Relaxed crystal structures

LiSc5Cd6 (Immm), relaxed in r2SCAN:
{"group": "Immm", "cell": {"a": 4.926, "b": 7.029, "c": 14.748}, "sites": [["Li", "2a", 0, 0, 0], ["Sc", "2d", 0.5, 0, 0.5], ["Sc", "4i", 0, 0, 0.3361], ["Sc", "4j", 0.5, 0, 0.1728], ["Cd", "4h", 0, 0.2685, 0.5], ["Cd", "8l", 0, 0.2364, 0.1612]]}

LiMgGe (Pmmn), relaxed in r2SCAN:
{"group": "Pmmn", "origin": 2, "cell": {"a": 3.239, "b": 4.288, "c": 7.502}, "sites": [["Li", "2a", 0.25, 0.25, 0.0298], ["Mg", "2b", 0.25, 0.75, 0.6223], ["Ge", "2b", 0.25, 0.75, 0.2534]]}

LiMgGe (F-43m), relaxed in r2SCAN:
{"group": "F-43m", "cell": {"a": 6.276}, "sites": [["Ge", "4a", 0, 0, 0], ["Mg", "4c", 0.25, 0.25, 0.25], ["Li", "4d", 0.75, 0.75, 0.75]]}

LiMgGe (C2/c), no spin, relaxed in r2SCAN:
{"group": "C2/c", "cell": {"a": 6.483, "b": 14.991, "c": 5.373, "beta": 127.05}, "sites": [["Li", "4e", 0, 0.011, 0.25], ["Li", "4e", 0, 0.5183, 0.25], ["Mg", "8f", 0.2362, 0.1885, 0.2295], ["Ge", "8f", 0.2284, 0.3731, 0.2501]]}

LiSr2Tl3 (Cm), relaxed in r2SCAN:
{"group": "Cm", "cell": {"a": 11.988, "b": 5.034, "c": 8.073, "beta": 132.18}, "sites": [["Li", "2a", 0, 0, 0], ["Sr", "2a", 0.291, 0, 0.9777], ["Sr", "2a", 0.3704, 0, 0.5501], ["Tl", "2a", 0.6515, 0, 0.1345], ["Tl", "2a", 0.6859, 0, 0.5762], ["Tl", "2a", 0.9895, 0, 0.3717]]}

LiYCu2Ge2 (P-3m1), relaxed in r2SCAN:
{"group": "P-3m1", "cell": {"a": 4.138, "c": 6.576}, "sites": [["Li", "1a", 0, 0, 0], ["Y", "1b", 0, 0, 0.5], ["Cu", "2d", "1/3", "2/3", 0.1733], ["Ge", "2d", "1/3", "2/3", 0.7792]]}

LiYbPb (P-6m2), relaxed in r2SCAN:
{"group": "P-6m2", "cell": {"a": 4.872, "c": 10.8}, "sites": [["Li", "1a", 0, 0, 0], ["Li", "2h", "1/3", "2/3", 0.3052], ["Yb", "1f", "2/3", "1/3", 0.5], ["Yb", "2i", "2/3", "1/3", 0.1666], ["Pb", "1c", "1/3", "2/3", 0], ["Pb", "2g", 0, 0, 0.344]]}
